Relaxed structures: I-42m Cu2CdSnTe4(101) on P42/mnm SnO2(110)

1 cell of Cu2CdSnTe4(101) on 2 of SnO2(110), with [010] along [001]; the film is strained by +3.1% and −2.8% in the plane and −0.5% along its normal. The learned potential PET-MAD placed the film on the substrate, for up to three pairs of terminations. DFT then relaxed up to 6 Å on each side of the interface, with the rest of the substrate held and the rest of the film rigid, and the same atoms of each slab alone.

The strained slab of I-42m Cu2CdSnTe4(101) alone (4 Cd, 8 Cu, 4 Sn and 16 Te atoms), relaxed in r2SCAN+rVV10:
32
Lattice="-6.4097 0 0 -3.2048 -6.7203 0 0 0 34.56" pbc="T T F"
Te -5.666 -6.438 6.807
Cu -0.616 -1.037 7.631
Cd -4.161 -4.782 8.343
Te -5.054 -2.059 8.654
Cu -3.377 -0.092 9.176
Te -8.361 -5.081 10.08
Sn -6.825 -2.801 10.695
Te -1.988 -0.581 11.278
Cu -3.606 -5.452 12.061
Te -5.238 -3.629 12.858
Cd -3.572 -1.428 13.447
Te -8.447 -5.95 14.039
Cu -6.809 -4.128 14.833
Te -1.982 -2.266 15.633
Sn -0.374 -0.074 16.21
Te -5.189 -4.598 16.782
Cu -3.606 -2.737 17.582
Te -5.238 -0.914 18.379
Cd -6.777 -5.434 18.968
Te -2.038 -3.235 19.56
Cu -6.809 -1.413 20.354
Te -5.187 -6.272 21.154
Sn -3.579 -4.079 21.731
Te -5.189 -1.883 22.303
Cu -3.603 -0.015 23.145
Te -8.472 -4.893 23.915
Cd -6.721 -2.771 24.537
Te -1.88 -0.443 25.041
Cu -3.645 -5.192 25.951
Sn -3.986 -1.087 26.691
Te -5.331 -3.479 26.925
Te -8.22 -5.592 27.756

The interface (4 Cd, 8 Cu, 48 O, 28 Sn and 16 Te atoms), relaxed in r2SCAN+rVV10:
104
Lattice="-6.4097 0 0 -3.2048 -6.7203 0 0 0 56" pbc="T T F"
O -3.206 0 7.15
O -0.001 0 7.15
O -8.012 -4.609 8.323
O -4.807 -4.609 8.323
O -4.808 -2.12 8.321
O -1.603 -2.12 8.321
Sn -4.808 -0.004 8.316
Sn -1.603 -0.004 8.316
Sn -6.411 -3.365 8.586
Sn -3.206 -3.365 8.586
O -6.408 -0.004 9.763
O -3.203 -0.004 9.763
O -6.41 -3.361 10.579
O -3.205 -3.361 10.579
Sn -6.41 -0.002 11.809
Sn -3.205 -0.002 11.809
O -8.012 -5.407 11.856
O -4.807 -5.407 11.856
Sn -8.012 -3.362 11.899
Sn -4.808 -3.362 11.899
O -4.807 -1.317 11.857
O -1.603 -1.317 11.857
O -6.41 -3.36 13.155
O -3.205 -3.36 13.155
O -3.205 0 13.903
O 0 0 13.903
O -8.012 -4.666 15.21
O -4.807 -4.666 15.21
Sn -6.41 -3.36 15.21
Sn -3.205 -3.36 15.21
O -4.807 -2.054 15.21
O -1.602 -2.054 15.21
Sn -4.807 0 15.21
Sn -1.602 0 15.21
O -3.205 0 16.516
O 0 0 16.516
O -6.41 -3.36 17.263
O -3.205 -3.36 17.263
O -8.012 -5.414 18.57
O -4.807 -5.414 18.57
Sn -4.807 -3.36 18.57
Sn -1.602 -3.36 18.57
O -4.807 -1.306 18.57
O -1.602 -1.306 18.57
Sn -3.205 0 18.57
Sn 0 0 18.57
O -6.41 -3.36 19.876
O -3.205 -3.36 19.876
O -3.205 0 20.624
O 0 0 20.624
Sn -4.822 -6.718 21.921
O -8.019 -4.679 21.923
Sn -6.424 -3.357 21.917
Sn -3.194 -3.362 21.93
O -1.613 -2.045 21.895
Sn -4.795 -0.01 21.911
O -4.805 -4.664 21.976
O -4.8 -2.065 21.956
O -6.404 -0.056 23.191
O -3.216 -0.002 23.284
O -6.492 -3.337 23.955
O -3.14 -3.307 24.008
Sn -4.83 -3.351 25.137
O -4.737 -5.433 25.171
Sn -6.419 -0.049 25.178
Sn -6.41 -6.658 25.374
O -8.11 -5.423 25.413
O -4.812 -1.278 25.351
Sn -1.615 -3.369 25.456
O -1.592 -1.309 25.456
O -6.302 -3.48 26.529
O -3.395 -3.387 26.67
Te -5.92 -6.257 28.208
Sn -4.675 -3.709 28.319
Te -6.071 -1.349 28.87
Cu -7.813 -6.313 29.929
Te -2.918 -4.353 30.507
Cd -1.231 -2.165 31.065
Te -6.097 -6.689 31.809
Cu -4.477 -4.803 32.502
Te -6.107 -2.986 33.332
Sn -4.499 -0.794 33.909
Te -2.904 -5.318 34.482
Cu -7.73 -3.458 35.282
Te -2.952 -1.634 36.078
Cd -4.492 -6.154 36.667
Te -6.162 -3.955 37.259
Cu -4.524 -2.133 38.053
Te -6.106 -0.272 38.853
Sn -7.703 -4.799 39.43
Te -2.904 -2.603 40.003
Cu -1.321 -0.743 40.803
Te -6.157 -5.64 41.599
Cd -4.492 -3.439 42.188
Te -6.162 -1.24 42.78
Cu -7.729 -6.139 43.574
Te -2.901 -4.279 44.354
Sn -1.329 -2.069 44.955
Te -6.071 -6.514 45.552
Cu -4.306 -4.779 46.461
Te -5.966 -2.792 46.986
Cd -5.091 -0.075 47.279
Cu -7.969 -3.775 48.013
Te -3.382 -5.129 48.833

The strained slab of I-42m Cu2CdSnTe4(101) alone (4 Cd, 8 Cu, 4 Sn and 16 Te atoms), relaxed in r2SCAN+rVV10:
32
Lattice="-6.4097 0 0 -3.2048 -6.7203 0 0 0 34.56" pbc="T T F"
Te -5.986 -5.963 6.819
Te -6.247 -1.357 7.669
Sn -4.905 -3.759 7.837
Cu -7.814 -6.339 8.615
Te -2.82 -4.371 9.523
Cd -1.25 -2.044 10.034
Te -6.213 -6.652 10.646
Cu -4.534 -4.822 11.408
Te -6.132 -2.96 12.248
Sn -4.524 -0.768 12.826
Te -2.93 -5.292 13.398
Cu -7.756 -3.432 14.198
Te -2.978 -1.608 14.995
Cd -4.518 -6.128 15.584
Te -6.188 -3.929 16.176
Cu -4.55 -2.107 16.97
Te -6.132 -0.245 17.77
Sn -7.729 -4.773 18.347
Te -2.93 -2.577 18.919
Cu -1.346 -0.717 19.719
Te -6.183 -5.614 20.516
Cd -4.518 -3.413 21.105
Te -6.188 -1.214 21.697
Cu -7.754 -6.113 22.491
Te -2.926 -4.253 23.27
Sn -1.355 -2.043 23.872
Te -6.097 -6.488 24.469
Cu -4.332 -4.753 25.377
Te -5.992 -2.766 25.902
Cd -5.116 -0.049 26.196
Cu -7.994 -3.749 26.929
Te -3.408 -5.103 27.75
